Relaxed point defects in Ge2As2O7 (P-1)

Each is one defect in a periodic cell, named by the atoms that it adds and removes. Nearby atoms may have rearranged, and its site needn't be the most stable one. Unless it was free, the lattice is the bulk crystal's, which may come from another functional.

One O vacancy (As16Ge16O55, charge +2), loosely relaxed in r2SCAN:
87
Lattice="-6.3435 -7.1526 -0.0249 -7.9881 7.7511 0.4423 1.7451 -0.1821 -13.2344" pbc="T T T"
O -1.226 1.416 -13.048
O -9.587 -1.084 -12.901
O -6.243 -3.22 -12.367
O -3.979 0.773 -12.076
O -7.203 4.202 -12.101
Ge -6.824 -4.803 -11.789
O -11.252 1.026 -11.775
Ge -3.099 -0.715 -11.703
Ge -7.717 2.564 -11.642
Ge -10.334 -0.451 -11.42
O -4.194 -2.004 -11.155
As -5.981 -1.898 -11.155
O -6.354 1.543 -11.16
O -5.543 -5.804 -11.08
As -3.764 -5.509 -10.995
As -4.615 1.974 -10.914
O -5.065 5.381 -10.882
As -6.851 5.466 -10.847
O -1.697 -0.647 -10.636
O -1.838 2.625 -10.632
O -8.91 -0.284 -10.385
O -8.959 2.72 -10.366
O -6.103 -2.99 -9.685
O -4.404 0.817 -9.509
O -6.885 4.318 -9.417
Ge -7.718 -3.605 -9.209
O -11.562 1.048 -9.189
O -1.632 -2.804 -8.946
As -1.584 -1.004 -8.877
Ge -8.477 3.678 -8.942
O 0.217 -0.849 -8.833
O -8.807 -2.342 -8.643
As -8.747 -0.544 -8.626
O -6.933 -0.429 -8.641
Ge -5.535 0.552 -8.2
Ge -12.794 0.824 -7.952
O -7.717 -4.833 -7.925
O -5.12 -5.361 -7.638
O -8.407 2.472 -7.63
O -5.792 2.027 -7.266
O -4.618 -0.538 -7.061
As -5.257 -2.128 -6.776
O -11.94 -0.118 -6.672
As -6.529 -4.948 -6.618
As -7.248 2.346 -6.285
As -6.045 5.398 -6.167
O -0.694 0.559 -6.129
O -7.652 0.611 -5.892
O -3.993 -2.781 -5.684
O -7.579 5.722 -5.323
O -6.116 -1.689 -4.978
Ge 0.101 -0.487 -4.95
O -11.347 -1.596 -4.648
Ge -6.936 -0.129 -4.447
O -3.861 2.974 -4.21
Ge -4.812 -2.725 -4.103
As -3.844 1.168 -4.111
As -10.989 0.585 -4.021
O -12.701 0.872 -3.985
O -5.649 0.956 -3.943
O -5.57 -4.194 -3.553
O -1.006 -0.634 -3.603
Ge -4.933 4.157 -3.472
O -8.32 -0.551 -3.432
O -6.522 3.511 -3.042
O -3.928 -1.945 -2.8
O -3.605 1.041 -2.367
O -10.802 0.867 -2.306
O -10.807 -2.111 -2.035
O -6.379 -1.264 -1.975
As -5.581 -5.081 -1.935
As -8.154 -1.603 -1.908
O -7.355 -4.909 -1.804
O -8.416 2.422 -1.743
As -8.867 5.966 -1.75
As -6.627 2.376 -1.606
O -7.108 6.259 -1.537
Ge -4.919 -2.003 -1.276
Ge -2.203 1.017 -1.282
Ge -9.494 1.165 -1.106
O -1.438 -0.556 -1.03
O -5.144 -3.705 -0.868
O -8.57 -0.304 -0.769
Ge -5.815 5.272 -0.832
O -6.38 3.659 -0.354
O -4.153 -1.084 -0.024
O -10.297 1.88 0.286

One O vacancy (As16Ge16O55, charge +1, atomic moments summing to 0.6 μB), loosely relaxed in r2SCAN:
87
Lattice="-6.3435 -7.1526 -0.0249 -7.9881 7.7511 0.4423 1.7451 -0.1821 -13.2344" pbc="T T T"
O -1.225 1.355 -12.977
O -8.53 1.667 -12.833
O -6.25 -3.246 -12.344
O -3.998 0.766 -12.06
O -7.2 4.192 -12.101
Ge -6.811 -4.83 -11.752
O -11.252 1.011 -11.781
Ge -3.104 -0.721 -11.71
Ge -7.692 2.568 -11.575
Ge -10.313 -0.473 -11.525
As -5.983 -1.908 -11.154
O -5.518 -5.817 -11.057
O -4.197 -2.007 -11.145
As -3.737 -5.541 -10.974
O -6.322 1.585 -11.028
O -5.047 5.372 -10.957
As -4.57 1.975 -10.868
As -6.831 5.484 -10.889
O -1.706 -0.635 -10.644
O -1.81 2.601 -10.579
O -8.892 -0.353 -10.477
O -8.932 2.722 -10.298
O -6.093 -2.981 -9.672
O -4.356 0.804 -9.48
O -6.877 4.363 -9.438
Ge -7.697 -3.601 -9.17
O -11.555 1.012 -9.179
O -1.636 -2.77 -8.943
As -1.6 -0.968 -8.879
O 0.185 -0.811 -8.859
Ge -8.454 3.727 -8.906
O -8.8 -2.326 -8.654
As -8.75 -0.532 -8.701
O -6.933 -0.412 -8.71
Ge -5.545 0.555 -8.211
O -7.716 -4.793 -7.863
Ge -12.786 0.797 -7.93
O -5.123 -5.371 -7.661
O -8.416 2.548 -7.57
O -5.803 2.071 -7.351
O -4.664 -0.519 -7.033
As -5.265 -2.131 -6.759
O -12.003 -0.203 -6.677
As -6.494 -4.972 -6.581
As -7.209 2.354 -6.282
As -6.282 5.316 -6.281
O -0.695 0.55 -6.12
O -7.567 0.593 -5.956
O -4.002 -2.775 -5.662
O -4.997 5.042 -5.088
O -7.592 5.741 -5.132
O -6.137 -1.718 -4.984
Ge 0.137 -0.413 -4.864
Ge -6.904 -0.123 -4.475
Ge -4.843 -2.755 -4.089
As -10.98 0.825 -3.999
O -12.764 1.129 -4.021
As -3.768 1.062 -4.028
O -3.725 2.844 -4.035
O -5.585 0.901 -3.945
O -1.054 -0.555 -3.562
Ge -4.953 4.051 -3.634
O -5.716 -4.137 -3.5
O -8.283 -0.472 -3.446
O -6.512 3.41 -3.077
O -3.956 -1.987 -2.782
O -10.856 -2.036 -2.291
O -3.603 0.871 -2.274
O -10.873 1.224 -2.23
As -5.621 -5.093 -1.924
As -8.199 -1.533 -1.939
O -6.405 -1.254 -1.918
As -8.895 5.973 -1.785
O -7.39 -4.938 -1.718
O -7.124 6.236 -1.676
As -6.598 2.361 -1.583
O -8.374 2.527 -1.572
Ge -4.957 -2.032 -1.262
Ge -2.196 0.947 -1.209
Ge -9.538 1.27 -1.094
O -1.372 -0.599 -0.961
Ge -5.779 5.298 -1.008
O -5.163 -3.732 -0.835
O -8.627 -0.235 -0.816
O -6.229 3.689 -0.413
O -4.16 -1.123 -0.014
O -11.35 -0.858 0.189

One As vacancy (As15Ge16O56, charge -3), loosely relaxed in r2SCAN:
87
Lattice="-6.3435 -7.1526 -0.0249 -7.9881 7.7511 0.4423 1.7451 -0.1821 -13.2344" pbc="T T T"
O -1.127 1.11 -12.741
O -3.992 0.668 -12.168
O -7.638 4.119 -12.216
O -6.146 -3.687 -12.067
O -11.463 1.254 -12.088
Ge -3.121 -0.867 -11.884
Ge -7.824 2.456 -11.644
O -5.481 5.421 -11.565
Ge -6.733 -5.227 -11.364
Ge -10.785 -0.25 -11.387
O -6.336 1.528 -11.409
As -5.984 -2.113 -11.25
O -4.213 -2.069 -11.148
As -7.174 5.451 -11.095
As -4.619 1.84 -10.989
O -5.577 -6.287 -10.653
O -1.847 -0.604 -10.668
O -9.164 -0.374 -10.573
O -8.852 2.414 -10.186
O -1.733 2.433 -10.237
O -6.137 -2.775 -9.561
O -11.528 0.02 -9.561
O -4.575 0.662 -9.607
O -6.968 4.319 -9.632
O -1.817 -2.918 -9.275
Ge -7.684 -3.479 -9.039
As -1.75 -1.137 -8.972
Ge -8.489 3.674 -8.977
O -8.983 -2.314 -8.787
O 0.009 -1.048 -8.786
As -9.04 -0.492 -8.816
O -7.196 -0.273 -8.819
Ge -12.918 0.698 -8.662
Ge -5.747 0.547 -8.294
O -5.207 -5.478 -8.218
O -5.916 2.202 -7.67
O -7.499 -4.266 -7.469
O -8.443 2.895 -7.375
O -4.889 -0.279 -6.957
O -12.16 0.047 -6.93
As -6.026 -4.984 -6.745
As -5.232 -1.99 -6.532
As -6.188 5.589 -6.381
As -7.022 2.63 -6.336
O -0.6 0.723 -6.174
O -7.477 0.96 -5.844
O -6.534 -1.631 -5.354
O -3.93 -2.132 -5.327
O -7.553 5.876 -5.218
O -5 5.413 -4.981
Ge 0.152 -0.296 -4.923
Ge -6.69 -0.037 -4.59
O -3.836 2.995 -4.159
As -3.531 1.237 -3.977
As -11.043 1.467 -4.016
O -5.253 0.677 -3.855
O -12.823 1.299 -3.938
Ge -4.036 -3.127 -3.836
O -10.981 3.238 -3.782
O -1.077 -0.534 -3.665
Ge -5.011 4.231 -3.652
O -7.85 -0.226 -3.278
O -6.538 3.403 -3.215
O -5.529 -3.376 -2.94
O -3.44 -2.103 -2.486
O -10.795 0.94 -2.334
O -10.885 -2.079 -2.185
O -3.282 1.248 -2.211
As -7.943 -1.54 -1.996
As -8.883 5.938 -1.929
O -7.104 6.263 -1.876
O -8.395 2.421 -1.675
As -6.606 2.425 -1.662
Ge -4.863 -2.424 -1.323
O -6.348 -1.375 -1.265
O -6.973 -5.19 -1.126
Ge -9.504 1.127 -1.147
O -1.351 -0.758 -1.004
Ge -2.02 0.887 -1.003
As -5.197 -5.558 -0.921
Ge -5.84 5.423 -0.944
O -8.681 -0.4 -0.818
O -6.402 3.775 -0.503
O -4.809 -3.92 -0.317
O -4.078 -1.328 -0.065
O -11.58 -0.698 0.282
O -10.351 1.79 0.258

One As vacancy (As15Ge16O56, charge -2, atomic moments summing to 0.8 μB), loosely relaxed in r2SCAN:
87
Lattice="-6.3435 -7.1526 -0.0249 -7.9881 7.7511 0.4423 1.7451 -0.1821 -13.2344" pbc="T T T"
O -1.125 1.116 -12.759
O -3.985 0.677 -12.178
O -7.658 4.103 -12.19
O -6.092 -3.731 -12.094
O -11.47 1.168 -12.113
Ge -3.122 -0.857 -11.893
Ge -7.814 2.447 -11.584
O -5.47 5.365 -11.56
Ge -6.719 -5.242 -11.369
O -6.32 1.524 -11.389
As -5.971 -2.14 -11.281
Ge -10.734 -0.359 -11.35
O -4.2 -2.083 -11.185
As -7.171 5.434 -11.088
As -4.601 1.836 -10.975
O -5.524 -6.312 -10.733
O -1.834 -0.599 -10.696
O -9.113 -0.389 -10.564
O -1.699 2.411 -10.232
O -8.842 2.398 -10.126
O -6.112 -2.791 -9.593
O -11.49 0.017 -9.602
O -4.551 0.64 -9.606
O -6.961 4.307 -9.633
O -1.813 -2.908 -9.304
Ge -7.651 -3.49 -9.041
As -1.728 -1.131 -8.994
Ge -8.48 3.684 -8.942
O -8.961 -2.335 -8.799
O 0.036 -1.062 -8.841
As -8.981 -0.518 -8.796
O -7.157 -0.314 -8.804
Ge -12.9 0.688 -8.704
O -5.251 -5.483 -8.302
Ge -5.72 0.539 -8.29
O -5.919 2.199 -7.701
O -7.465 -4.237 -7.453
O -8.422 2.958 -7.32
O -12.149 0.069 -6.971
O -4.887 -0.282 -6.934
As -5.994 -5.001 -6.783
As -5.266 -1.985 -6.511
As -6.173 5.608 -6.403
As -6.977 2.638 -6.332
O -0.59 0.724 -6.204
O -7.477 0.978 -5.848
O -3.959 -2.151 -5.315
O -6.55 -1.627 -5.312
O -7.543 5.891 -5.243
O -5.002 5.443 -4.987
Ge 0.145 -0.288 -4.945
Ge -6.711 -0.018 -4.587
O -3.868 3.017 -4.166
As -3.566 1.263 -4.006
O -12.851 1.31 -3.902
As -11.07 1.442 -3.938
Ge -4.021 -3.154 -3.837
O -5.275 0.697 -3.847
O -10.975 3.223 -3.829
O -1.073 -0.529 -3.674
Ge -5.042 4.255 -3.664
O -7.88 -0.183 -3.276
O -6.574 3.443 -3.205
O -5.479 -3.473 -2.884
O -3.437 -2.085 -2.514
O -10.911 -2.035 -2.204
O -10.928 1.07 -2.191
O -3.284 1.281 -2.232
As -7.995 -1.505 -2.02
As -8.865 5.939 -1.952
O -7.108 6.317 -1.819
As -6.641 2.433 -1.672
O -8.435 2.439 -1.648
Ge -4.867 -2.382 -1.377
O -6.378 -1.387 -1.299
O -6.973 -5.235 -1.16
Ge -9.54 1.155 -1.089
O -1.366 -0.773 -1.015
Ge -2.079 0.837 -1.023
Ge -5.846 5.421 -0.936
As -5.277 -5.483 -0.795
O -8.718 -0.384 -0.821
O -6.406 3.775 -0.504
O -4.785 -3.894 -0.297
O -4.099 -1.319 -0.097
O -11.571 -0.718 0.303
O -10.376 1.78 0.339

One interstitial O atom (As16Ge16O57, charge -2), loosely relaxed in r2SCAN:
89
Lattice="-6.3435 -7.1526 -0.0249 -7.9881 7.7511 0.4423 1.7451 -0.1821 -13.2344" pbc="T T T"
O -9.402 -1.145 -12.785
O -8.29 1.587 -12.719
O -6.608 -3.308 -12.415
O -4.055 0.712 -12.003
O -6.997 4.147 -12.028
Ge -6.907 -4.985 -11.894
Ge -3.181 -0.828 -11.849
O -11.1 1.003 -11.696
O -5.46 -5.952 -11.621
O -4.324 -2.135 -11.532
Ge -7.583 2.573 -11.447
Ge -10.202 -0.467 -11.343
As -6.1 -2.063 -11.2
As -3.817 -5.473 -11.073
O -1.793 -0.821 -10.761
O -4.972 5.402 -10.761
As -6.754 5.501 -10.842
O -6.272 1.61 -10.741
As -4.481 1.895 -10.723
O -1.627 2.096 -10.439
O -8.947 2.866 -10.335
O -8.985 -0.08 -10.128
O -5.874 -3.256 -9.871
O -8.44 -2.533 -9.61
O -4.299 0.715 -9.362
O -6.927 4.43 -9.369
Ge -7.377 -3.973 -9.137
O -11.79 1.401 -9.073
As -1.649 -0.904 -8.968
O 0.114 -0.804 -8.96
O -1.751 -2.711 -8.902
Ge -8.537 3.828 -8.891
As -8.594 -1.05 -8.672
O -6.803 -0.639 -8.683
Ge -4.957 -6.879 -8.257
O -6.173 -5.338 -8.322
Ge -5.568 0.497 -8.139
O -5.962 2.105 -7.513
O -8.548 2.703 -7.525
O -7.89 -3.944 -7.416
O -11.855 -0.575 -7.357
O -4.752 -0.333 -6.779
As -6.455 -4.792 -6.586
O -4.909 -6.362 -6.515
As -5.22 -2.06 -6.524
As -6.205 5.312 -6.367
As -7.274 2.423 -6.318
O -7.722 0.7 -6.048
O -0.96 1.023 -5.741
O -7.577 6.047 -5.489
O -3.94 -2.386 -5.331
O -6.489 -1.737 -5.277
Ge 0.352 -0.099 -5.115
O -5.013 5.379 -4.978
Ge -6.904 -0.125 -4.693
O -5.634 1.009 -4.193
As -3.824 1.191 -4.249
O -3.791 2.978 -4.008
Ge -4.016 -3.477 -3.938
O -10.833 3.019 -3.856
As -10.93 1.211 -3.833
O -0.736 -0.545 -3.682
Ge -4.934 4.267 -3.616
O -12.65 0.934 -3.549
O -5.604 -4.124 -3.444
O -8.146 -0.299 -3.439
O -6.492 3.61 -3.05
O -3.583 -2.439 -2.552
O -3.645 0.727 -2.539
O -10.78 -1.903 -2.229
As -7.963 -1.472 -2.066
O -6.184 -1.21 -2.065
O -10.683 1.063 -2.046
As -5.751 -5.129 -1.917
O -7.533 -4.969 -1.934
As -8.672 6.038 -1.915
As -6.444 2.457 -1.633
O -8.219 2.551 -1.486
Ge -4.873 -2.171 -1.355
Ge -2.304 0.885 -1.398
O -7.021 6.377 -1.238
O -1.443 -0.628 -1.131
Ge -9.296 1.226 -0.995
Ge -5.627 5.382 -0.862
O -5.431 -3.751 -0.776
O -8.358 -0.269 -0.791
O -6.028 3.704 -0.403
O -4.147 -1.153 -0.124
O -3.128 1.505 0.047

One interstitial O atom (As16Ge16O57, charge -1, atomic moments summing to 0.8 μB), loosely relaxed in r2SCAN:
89
Lattice="-6.3435 -7.1526 -0.0249 -7.9881 7.7511 0.4423 1.7451 -0.1821 -13.2344" pbc="T T T"
O -9.401 -1.143 -12.789
O -8.303 1.556 -12.71
O -6.584 -3.273 -12.429
O -4.053 0.715 -12
O -6.969 4.103 -12.036
Ge -6.915 -4.951 -11.934
Ge -3.17 -0.817 -11.831
O -11.12 1.017 -11.737
O -5.48 -5.922 -11.616
O -4.314 -2.125 -11.504
Ge -10.216 -0.448 -11.367
Ge -7.587 2.545 -11.445
As -6.088 -2.02 -11.22
As -3.818 -5.446 -11.133
As -6.761 5.471 -10.865
O -4.98 5.43 -10.765
O -1.777 -0.81 -10.745
O -6.291 1.568 -10.722
As -4.505 1.869 -10.703
O -1.678 2.167 -10.507
O -8.951 2.866 -10.341
O -9.003 -0.056 -10.144
O -5.917 -3.198 -9.858
O -8.567 -2.515 -9.56
O -4.31 0.642 -9.377
O -6.901 4.407 -9.379
Ge -7.445 -3.901 -9.212
O -11.766 1.434 -9.114
As -1.613 -0.935 -8.961
O 0.168 -0.865 -8.958
O -1.722 -2.733 -8.893
Ge -8.509 3.805 -8.896
As -8.664 -0.993 -8.663
O -6.858 -0.69 -8.654
O -6.286 -5.411 -8.464
Ge -4.938 -6.869 -8.34
Ge -5.578 0.412 -8.16
O -5.909 2.011 -7.481
O -8.497 2.663 -7.543
O -7.813 -3.897 -7.421
O -11.829 -0.439 -7.223
O -4.733 -0.494 -6.855
As -6.434 -4.899 -6.767
O -4.96 -6.157 -6.608
As -5.239 -2.149 -6.433
As -7.235 2.389 -6.324
As -6.236 5.389 -6.339
O -7.74 0.694 -6.009
O -0.927 1.134 -5.676
O -7.619 6.187 -5.524
O -3.927 -2.399 -5.279
O -6.513 -1.759 -5.246
Ge 0.33 -0.053 -5.02
O -5.085 5.396 -4.938
Ge -6.925 -0.14 -4.659
As -3.833 1.193 -4.266
O -5.636 0.989 -4.211
O -3.812 2.981 -4.048
Ge -3.954 -3.497 -3.882
As -10.85 1.218 -3.827
O -10.756 3.025 -3.837
O -0.746 -0.486 -3.627
O -12.595 0.962 -3.597
Ge -4.957 4.251 -3.602
O -5.557 -4.153 -3.461
O -8.166 -0.332 -3.414
O -6.506 3.588 -3.032
O -3.635 0.726 -2.561
O -3.548 -2.454 -2.501
O -10.78 -1.924 -2.222
O -6.175 -1.227 -2.077
O -7.524 -4.96 -1.955
As -7.957 -1.504 -2.041
O -10.662 1.045 -2.048
As -5.745 -5.132 -1.911
As -8.672 6.052 -1.874
As -6.44 2.44 -1.606
O -8.213 2.524 -1.458
Ge -2.3 0.9 -1.415
Ge -4.867 -2.167 -1.335
O -7.013 6.376 -1.243
O -1.438 -0.607 -1.105
Ge -9.286 1.196 -0.973
Ge -5.626 5.367 -0.855
O -5.436 -3.752 -0.778
O -8.349 -0.299 -0.769
O -6.031 3.697 -0.385
O -4.144 -1.144 -0.107
O -3.135 1.534 0.015

One interstitial As atom (As17Ge16O56, charge +3), loosely relaxed in r2SCAN:
89
Lattice="-6.3435 -7.1526 -0.0249 -7.9881 7.7511 0.4423 1.7451 -0.1821 -13.2344" pbc="T T T"
O -6.96 -2.992 -12.81
O -2.385 -1.637 -12.763
O -9.347 -1.309 -12.821
As -7.425 -1.372 -12.312
O -7.374 4.171 -12.295
Ge -7.019 -4.651 -12.022
O -4.019 0.673 -12.005
O -11.26 1.047 -11.923
Ge -7.744 2.534 -11.719
O -5.545 -5.436 -11.45
Ge -10.455 -0.475 -11.522
Ge -3.074 -0.696 -11.436
O -5.223 5.346 -11.286
As -3.769 -5.454 -11.156
O -6.364 1.531 -11.249
As -7.004 5.467 -11.091
As -4.656 1.965 -10.914
O -1.861 2.769 -10.701
O -4.298 -1.754 -10.61
O -9.126 -0.431 -10.385
O -1.698 -0.363 -10.392
O -8.977 2.669 -10.43
O -6.904 4.333 -9.662
O -6.175 -3.011 -9.536
O -4.469 0.957 -9.415
O -11.738 1.078 -9.364
As -4.482 -2.768 -9.218
Ge -7.77 -3.723 -9.142
O -1.608 -2.769 -9.117
Ge -8.448 3.694 -9.062
O -7.09 -0.31 -8.968
O 0.307 -0.887 -8.808
As -1.468 -0.976 -8.722
O -8.791 -2.417 -8.562
As -8.807 -0.618 -8.617
Ge -5.627 0.336 -8.256
Ge -12.741 0.844 -7.924
O -1.46 2.101 -7.947
O -5.2 -5.339 -7.661
O -4.748 -1.176 -7.659
O -8.246 2.535 -7.738
O -5.81 1.487 -6.934
O -11.806 0.002 -6.66
As -6.654 -5.112 -6.589
As -7.152 2.539 -6.335
As -5.395 -2.252 -6.248
O -0.603 0.333 -6.176
As -5.861 5.445 -6.228
O -6.731 -1.211 -5.803
O -8.031 1.257 -5.461
O -7.213 5.744 -5.077
O -10.986 -1.88 -4.951
O -4.303 -1.918 -4.89
Ge -6.972 0.11 -4.63
Ge -7.643 7.322 -4.417
As -3.753 1.026 -4.153
As -10.941 1.543 -4.099
O -5.554 0.939 -4.014
O -12.725 1.338 -4.006
O -3.602 2.81 -3.973
O -10.943 3.335 -3.849
Ge -4.066 -3.214 -3.654
Ge -4.71 4.117 -3.588
O -0.732 -0.584 -3.471
O -7.98 -0.427 -3.272
O -5.677 -3.836 -3.207
O -6.301 3.557 -2.972
O -3.551 0.595 -2.436
O -10.703 1.031 -2.378
O -3.556 -2.387 -2.166
O -10.604 -2.079 -2.155
As -7.782 -1.704 -2.056
As -5.733 -5.07 -1.845
O -7.508 -4.943 -1.775
As -8.656 5.976 -1.662
As -6.347 2.288 -1.638
O -8.149 2.366 -1.631
O -6.183 -1.197 -1.509
Ge -2.243 0.875 -1.293
Ge -9.404 1.213 -1.232
O -6.9 6.295 -1.232
Ge -5.607 5.141 -0.965
Ge -4.839 -2.228 -0.931
O -1.309 -0.59 -0.922
O -8.698 -0.466 -0.76
O -5.435 -3.849 -0.521
O -6.05 3.541 -0.356
O -3.122 1.533 0.111
O -10.224 1.696 0.26

One interstitial As atom (As17Ge16O56, charge +2, atomic moments summing to 0.6 μB), loosely relaxed in r2SCAN:
89
Lattice="-6.3435 -7.1526 -0.0249 -7.9881 7.7511 0.4423 1.7451 -0.1821 -13.2344" pbc="T T T"
O -2.362 -1.462 -13.053
O -7.023 -3.056 -12.845
O -8.376 1.478 -12.825
O -9.295 -1.332 -12.742
As -7.34 -1.444 -12.278
O -7.168 4.099 -12.147
Ge -7.046 -4.699 -12.009
O -4.141 0.653 -12.015
O -11.175 0.989 -11.915
O -5.541 -5.555 -11.644
Ge -3.141 -0.759 -11.628
Ge -7.692 2.51 -11.552
Ge -10.353 -0.48 -11.41
As -3.793 -5.469 -11.199
O -4.287 -2.02 -11.093
O -5.087 5.339 -10.995
As -6.886 5.453 -10.977
O -6.408 1.495 -10.877
As -4.642 1.846 -10.76
O -1.939 2.598 -10.707
O -1.791 -0.401 -10.547
O -9.002 2.747 -10.363
O -8.964 -0.347 -10.33
O -6.252 -3.136 -9.949
As -4.501 -2.893 -9.551
O -6.961 4.41 -9.487
O -4.427 0.669 -9.387
O -11.784 1.05 -9.405
Ge -7.763 -3.745 -9.23
O -1.742 -2.664 -9.162
Ge -8.556 3.797 -8.986
O 0.169 -0.781 -8.855
As -1.618 -0.871 -8.831
O -8.847 -2.476 -8.667
As -8.761 -0.691 -8.558
O -6.978 -0.583 -8.616
Ge -5.649 0.489 -8.127
Ge -12.797 0.842 -7.971
O -1.38 2.182 -7.925
O -5.128 -5.316 -7.696
O -8.593 2.757 -7.556
O -6.016 2.109 -7.527
O -4.884 -0.353 -6.747
O -11.895 -0.063 -6.724
As -6.531 -4.988 -6.608
As -7.291 2.559 -6.357
As -5.333 -2.029 -6.323
As -5.991 5.412 -6.233
O -0.565 0.494 -6.11
O -7.82 0.907 -5.88
O -6.676 -1.619 -5.196
O -4.073 -2.164 -5.075
O -7.356 5.778 -5.131
O -11.124 -1.856 -4.939
Ge 0.347 -0.387 -4.855
Ge -6.918 0.034 -4.626
As -3.743 1.089 -4.191
O -5.555 1.039 -4.135
O -12.614 1.227 -3.97
As -10.836 1.395 -3.989
O -3.627 2.876 -3.971
Ge -4.006 -3.365 -3.77
O -10.811 3.177 -3.827
Ge -4.777 4.142 -3.571
O -0.683 -0.543 -3.434
O -5.607 -3.992 -3.297
O -8.017 -0.175 -3.222
O -6.349 3.557 -2.945
O -3.57 0.618 -2.481
O -3.526 -2.457 -2.311
O -10.653 -2.019 -2.165
As -7.828 -1.609 -2.168
O -10.695 1.023 -2.215
As -5.73 -5.11 -1.854
O -7.509 -4.957 -1.836
O -6.168 -1.218 -1.742
As -6.335 2.309 -1.596
As -8.646 5.999 -1.638
O -8.132 2.408 -1.49
Ge -2.272 0.89 -1.315
Ge -4.821 -2.223 -1.11
Ge -9.355 1.212 -1.118
O -6.91 6.296 -1.106
O -1.346 -0.579 -0.93
Ge -5.581 5.174 -0.892
O -8.634 -0.482 -0.725
O -5.431 -3.811 -0.608
O -5.98 3.549 -0.326
O -3.176 1.564 0.055

One interstitial Ge atom (As16Ge17O56, charge +4), loosely relaxed in r2SCAN:
89
Lattice="-6.3435 -7.1526 -0.0249 -7.9881 7.7511 0.4423 1.7451 -0.1821 -13.2344" pbc="T T T"
O -8.532 1.417 -12.599
O -7.043 4.462 -12.357
O -6.515 -3.239 -12.347
Ge -7.304 2.739 -12.324
O -3.943 0.741 -11.957
Ge -6.933 -4.905 -11.908
Ge -3.127 -0.858 -11.759
O -11.204 1.324 -11.803
Ge -10.171 -0.07 -11.653
O -5.586 -5.793 -11.19
O -4.317 -2.061 -11.221
As -6.084 -1.953 -11.19
O -4.837 5.667 -11.183
As -6.639 5.792 -11.15
O -6.388 1.787 -10.991
As -3.867 -5.387 -10.91
As -4.237 1.958 -10.759
O -1.748 -0.771 -10.658
O -1.852 2.419 -10.562
O -8.659 2.919 -10.596
O -9.01 0.122 -10.155
Ge -7.766 1.461 -9.855
O -6.119 -2.986 -9.66
O -6.73 4.717 -9.67
O -4.268 0.807 -9.396
Ge -7.616 -3.78 -9.191
O -11.666 1.06 -9.214
Ge -8.308 4.083 -9.226
O -8.754 -2.368 -8.98
O -1.565 -2.765 -8.876
As -1.628 -0.919 -8.868
O 0.136 -0.746 -8.893
O -6.988 0.077 -8.82
As -8.829 -0.786 -8.405
O -7.992 2.502 -8.266
Ge -5.333 0.534 -8.025
Ge -12.812 0.79 -7.888
O -7.786 -4.763 -7.767
O -5.189 -5.4 -7.601
O -5.644 2.05 -7.173
O -4.578 -0.641 -7.01
O -11.922 -0.219 -6.72
As -6.524 -4.986 -6.473
As -5.197 -2.271 -6.496
As -7.237 2.385 -6.451
As -6.184 5.333 -6.157
O -7.796 0.752 -6.136
O -0.745 0.544 -6.05
O -6.718 -1.691 -5.741
O -7.662 5.785 -5.287
O -4.178 -2.273 -5.07
Ge 0.136 -0.44 -4.844
Ge -7.005 -0.218 -4.792
O -5.157 5.279 -4.706
O -5.735 0.903 -4.288
As -3.917 1.045 -4.173
O -12.764 1.082 -3.961
O -3.943 2.83 -4.023
As -10.979 1.214 -3.916
O -10.919 3.003 -3.922
Ge -4.071 -3.526 -3.808
O -8.23 -0.487 -3.563
O -0.925 -0.626 -3.461
O -5.689 -4.115 -3.352
Ge -5.054 4.052 -3.433
O -6.616 3.427 -2.748
O -3.581 -2.587 -2.375
O -3.812 0.664 -2.425
As -7.97 -1.643 -2.179
O -10.832 -2.13 -2.073
O -6.221 -1.269 -2.103
O -10.891 1.055 -2.097
O -7.656 -5.01 -1.917
As -5.868 -5.131 -1.846
As -8.823 5.932 -1.66
Ge -2.404 0.847 -1.365
Ge -4.957 -2.231 -1.295
As -6.542 2.354 -1.295
O -7.087 6.304 -1.181
O -1.515 -0.633 -0.957
O -8.414 -0.413 -0.892
Ge -9.71 0.757 -0.861
Ge -5.711 5.296 -0.788
O -5.617 -3.759 -0.68
O -8.393 2.349 -0.741
O -6.107 3.664 -0.122
O -4.221 -1.223 -0.046
O -3.146 1.493 0.131
O -11.064 -0.69 0.207
